Relaxed point defects in TiFe2 (Fd-3m)

Each is one defect in a periodic cell, named by the atoms that it adds and removes. Nearby atoms may have rearranged, and its site needn't be the most stable one. Unless it was free, the lattice is the bulk crystal's, which may come from another functional.

One Ti vacancy (Fe32Ti15, net moment 53.6 μB), relaxed in r2SCAN:
47
Lattice="-6.8277 6.8277 0 0 -6.8277 -6.8277 -6.8277 0 6.8277" pbc="T T T"
Ti -0.773 -4.348 -4.348
Ti -4.348 -0.773 -4.348
Fe -3.412 -3.412 -3.412
Fe -1.709 -1.709 -3.412
Fe -6.831 -0.003 -3.413
Ti -5.967 -2.56 -2.56
Ti -9.388 0.861 -2.56
Fe -1.709 -3.412 -1.709
Fe -3.412 -1.709 -1.709
Fe -5.122 0.001 -1.707
Fe -6.827 1.706 -1.707
Ti -7.678 -0.85 -0.85
Ti -4.27 2.557 -0.85
Ti -4.348 -4.348 -0.773
Ti -0.773 -0.773 -0.773
Fe -6.831 -3.413 -0.003
Fe -5.122 -1.707 0.001
Fe -10.24 -0.003 -0.003
Fe -3.414 0.001 0.001
Fe -8.535 1.706 0.001
Fe -6.827 3.414 0.001
Ti -9.388 4.267 0.846
Ti -9.388 -2.56 0.861
Ti -5.974 0.853 0.853
Fe -6.827 -1.707 1.706
Fe -8.535 0.001 1.706
Fe -10.24 1.71 1.71
Fe -3.414 1.706 1.706
Fe -11.945 3.415 1.71
Fe -5.122 3.414 1.706
Fe -6.831 5.12 1.71
Fe -8.536 6.824 1.71
Ti -4.27 -0.85 2.557
Ti -7.678 2.557 2.557
Fe -6.827 0.001 3.414
Fe -11.945 1.71 3.415
Fe -5.122 1.706 3.414
Fe -10.242 3.413 3.413
Fe -8.534 5.122 3.413
Ti -9.388 0.846 4.267
Ti -12.81 4.267 4.267
Fe -6.831 1.71 5.12
Fe -8.534 3.413 5.122
Fe -10.242 5.122 5.122
Fe -11.945 6.824 5.12
Fe -8.536 1.71 6.824
Fe -11.945 5.12 6.824

One Fe vacancy (Fe31Ti16, net moment 51 μB), relaxed in r2SCAN:
47
Lattice="-6.8277 6.8277 0 0 -6.8277 -6.8277 -6.8277 0 6.8277" pbc="T T T"
Fe -6.826 -1.704 -5.113
Fe -8.532 0.001 -5.113
Ti -0.841 -4.256 -4.256
Ti -4.256 -0.841 -4.256
Fe -3.414 -3.414 -3.414
Fe -6.828 0 -3.414
Ti -5.986 -2.572 -2.572
Ti -9.4 0.841 -2.572
Fe -6.826 -5.113 -1.704
Fe -3.416 -1.705 -1.705
Fe -11.941 0.001 -1.704
Fe -5.124 -0.001 -1.715
Fe -6.829 1.704 -1.715
Fe -8.533 3.412 -1.705
Ti -7.724 -0.896 -0.896
Ti -4.256 -4.256 -0.841
Ti -0.826 -0.826 -0.826
Ti -4.293 2.534 -0.818
Fe -8.532 -5.113 0.001
Fe -6.828 -3.414 0
Fe -11.941 -1.704 0.001
Fe -5.124 -1.715 -0.001
Fe -10.242 0 0
Fe -3.414 0 0
Fe -8.543 1.704 -0.001
Fe -6.828 3.414 0
Ti -9.4 -2.572 0.841
Ti -6.002 0.826 0.826
Ti -9.362 4.293 0.818
Ti -12.759 0.896 0.896
Fe -6.829 -1.715 1.704
Fe -8.543 -0.001 1.704
Fe -3.412 1.705 1.705
Fe -5.123 3.416 1.705
Fe -10.19 1.779 1.779
Fe -11.876 3.465 1.779
Ti -4.293 -0.818 2.534
Ti -7.646 2.534 2.534
Fe -8.533 -1.705 3.412
Fe -6.828 0 3.414
Fe -5.123 1.705 3.416
Fe -8.607 5.049 3.362
Fe -11.876 1.779 3.465
Ti -9.362 0.818 4.293
Ti -12.837 4.293 4.293
Fe -8.607 3.362 5.049
Fe -10.293 5.049 5.049
